Relaxed point defects in LaS3Cu3 (R-3)

Each is one defect in a periodic cell, named by the atoms that it adds and removes. Nearby atoms may have rearranged, and its site needn't be the most stable one. Unless it was free, the lattice is the bulk crystal's, which may come from another functional.

One interstitial H atom (Cu24HLa8S24, charge +1), loosely relaxed in r2SCAN:
57
Lattice="-6.7528 -3.8987 6.6723 0 7.7974 6.6723 -6.7528 3.8987 -6.6723" pbc="T T T"
La -6.776 3.848 -3.298
S -4.493 3.88 -1.557
S -7.863 5.854 -1.553
S -7.884 1.947 -1.531
Cu -5.635 1.946 -0.85
Cu -5.616 5.812 -0.851
Cu -8.961 3.916 -0.834
Cu -1.264 1.897 0.775
Cu -4.495 3.896 0.847
Cu -11.164 3.973 0.805
Cu -4.511 7.763 0.846
Cu -7.874 9.737 0.845
Cu -4.513 0.01 0.853
Cu -7.878 1.947 0.856
Cu -7.889 5.868 0.851
S -5.624 1.963 1.542
S -2.26 3.893 1.542
S -5.637 5.831 1.543
S -8.969 0.012 1.591
S -2.265 -0.03 1.566
S -8.979 3.901 1.574
S -9.008 7.805 1.552
S -5.663 9.696 1.579
S -12.547 2.238 1.695
H -13.103 3.155 2.551
La -6.719 0.015 3.332
La -3.381 1.951 3.342
La -3.388 5.843 3.338
La -10.128 5.869 3.343
La -10.081 1.952 3.395
La -6.759 7.75 3.357
S -7.882 -1.944 5.118
S -4.482 -0.013 5.144
S -7.861 1.957 5.144
S -11.267 3.891 5.12
S -4.509 3.897 5.136
S -7.877 5.823 5.147
S -1.131 5.83 5.124
S -4.495 7.8 5.132
S -11.262 7.824 5.207
Cu -5.636 -1.934 5.637
Cu -8.994 0.015 5.822
Cu -5.612 1.94 5.828
Cu -9.027 3.894 5.831
Cu -2.272 3.894 5.827
Cu -12.414 5.807 5.766
Cu -5.611 5.86 5.837
Cu -8.934 7.789 5.811
Cu -2.253 7.761 5.829
Cu -10.892 7.148 7.38
Cu -7.886 1.962 7.533
Cu -4.507 3.893 7.531
Cu -7.854 5.836 7.534
S -5.627 1.957 8.226
S -9.012 3.904 8.223
S -5.617 5.843 8.232
La -6.772 3.889 10.007

One interstitial H atom (Cu24HLa8S24, charge -1), loosely relaxed in r2SCAN:
57
Lattice="-6.7528 -3.8987 6.6723 0 7.7974 6.6723 -6.7528 3.8987 -6.6723" pbc="T T T"
La -6.691 3.935 -3.347
S -7.868 1.974 -1.554
S -4.47 3.908 -1.563
S -7.84 5.883 -1.558
Cu -5.643 1.967 -0.878
Cu -8.962 3.939 -0.895
Cu -5.592 5.845 -0.855
Cu -11.312 0.03 0.813
Cu -4.42 3.913 0.831
Cu -11.288 3.965 0.838
Cu -7.875 5.912 0.849
Cu -4.509 7.778 0.847
Cu -4.436 -0.019 0.866
Cu -7.876 1.943 0.86
Cu -1.122 1.938 0.854
Cu -7.841 9.739 0.855
S -9.09 -0.129 1.48
S -5.507 1.937 1.481
S -12.36 1.987 1.546
S -9.063 3.989 1.47
S -5.623 5.835 1.548
S -5.619 9.744 1.539
S -2.21 -0.012 1.559
S -2.216 3.887 1.609
S -9.007 7.836 1.555
H -7.915 1.903 2.74
La -6.815 0.118 3.305
La -3.366 1.94 3.349
La -9.983 1.957 3.302
La -10.132 5.866 3.33
La -6.748 7.81 3.339
La -3.371 5.843 3.351
S -7.887 -1.92 5.134
S -4.499 -0.003 5.106
S -11.247 3.914 5.117
S -4.5 3.902 5.135
S -7.859 5.838 5.1
S -1.11 5.853 5.13
S -11.238 7.831 5.094
S -4.482 7.814 5.115
S -7.875 1.962 5.337
Cu -5.648 -1.93 5.824
Cu -5.594 1.939 5.829
Cu -9.029 3.945 5.841
Cu -2.261 3.904 5.825
Cu -12.344 5.887 5.807
Cu -5.604 5.885 5.828
Cu -8.959 7.804 5.799
Cu -2.239 7.79 5.827
Cu -8.997 0.006 5.851
Cu -4.514 3.883 7.53
Cu -7.844 5.805 7.509
Cu -7.932 1.989 7.645
S -5.616 5.862 8.212
S -5.654 1.979 8.268
S -9.033 3.935 8.277
La -6.755 3.955 10.024

One interstitial H atom (Cu24HLa8S24, atomic moments summing to 0.8 μB), loosely relaxed in r2SCAN:
57
Lattice="-6.7528 -3.8987 6.6723 0 7.7974 6.6723 -6.7528 3.8987 -6.6723" pbc="T T T"
La -6.697 3.907 -3.363
S -7.885 1.968 -1.591
S -7.86 5.858 -1.555
S -4.504 3.899 -1.454
Cu -5.651 1.95 -0.863
Cu -8.985 3.923 -0.858
Cu -5.621 5.841 -0.847
Cu -4.511 0.014 0.847
Cu -1.183 1.947 0.815
Cu -7.825 1.977 0.801
Cu -11.222 3.94 0.844
Cu -7.887 5.855 0.846
Cu -4.511 7.72 0.81
Cu -4.47 3.905 0.886
Cu -7.933 9.722 0.858
Cu -11.257 -0.008 1.017
S -8.882 0.032 1.463
S -2.257 0 1.543
S -12.467 2.1 1.503
S -8.997 3.891 1.544
S -5.708 9.642 1.472
S -5.604 1.962 1.554
S -2.239 3.911 1.554
S -5.645 5.822 1.559
S -9.025 7.781 1.55
H -11.246 -0.028 2.611
La -6.716 0.013 3.332
La -10.159 1.895 3.316
La -3.361 1.949 3.339
La -10.143 5.832 3.333
La -3.386 5.861 3.329
La -6.759 7.78 3.341
S -7.898 -1.938 5.089
S -4.489 0 5.112
S -7.875 1.959 5.108
S -11.262 3.89 5.093
S -4.508 3.906 5.12
S -7.881 5.827 5.121
S -1.134 5.844 5.112
S -4.502 7.806 5.122
S -11.258 7.796 5.223
Cu -5.656 -1.938 5.817
Cu -8.987 0.023 5.814
Cu -5.619 1.938 5.819
Cu -9.025 3.897 5.818
Cu -2.27 3.903 5.819
Cu -12.381 5.85 5.802
Cu -5.62 5.865 5.825
Cu -8.982 7.784 5.789
Cu -2.244 7.786 5.823
Cu -7.898 1.978 7.511
Cu -4.517 3.872 7.524
Cu -7.811 5.825 7.528
S -5.645 1.956 8.218
S -9.012 3.92 8.22
S -5.59 5.837 8.23
La -6.75 3.9 10.016
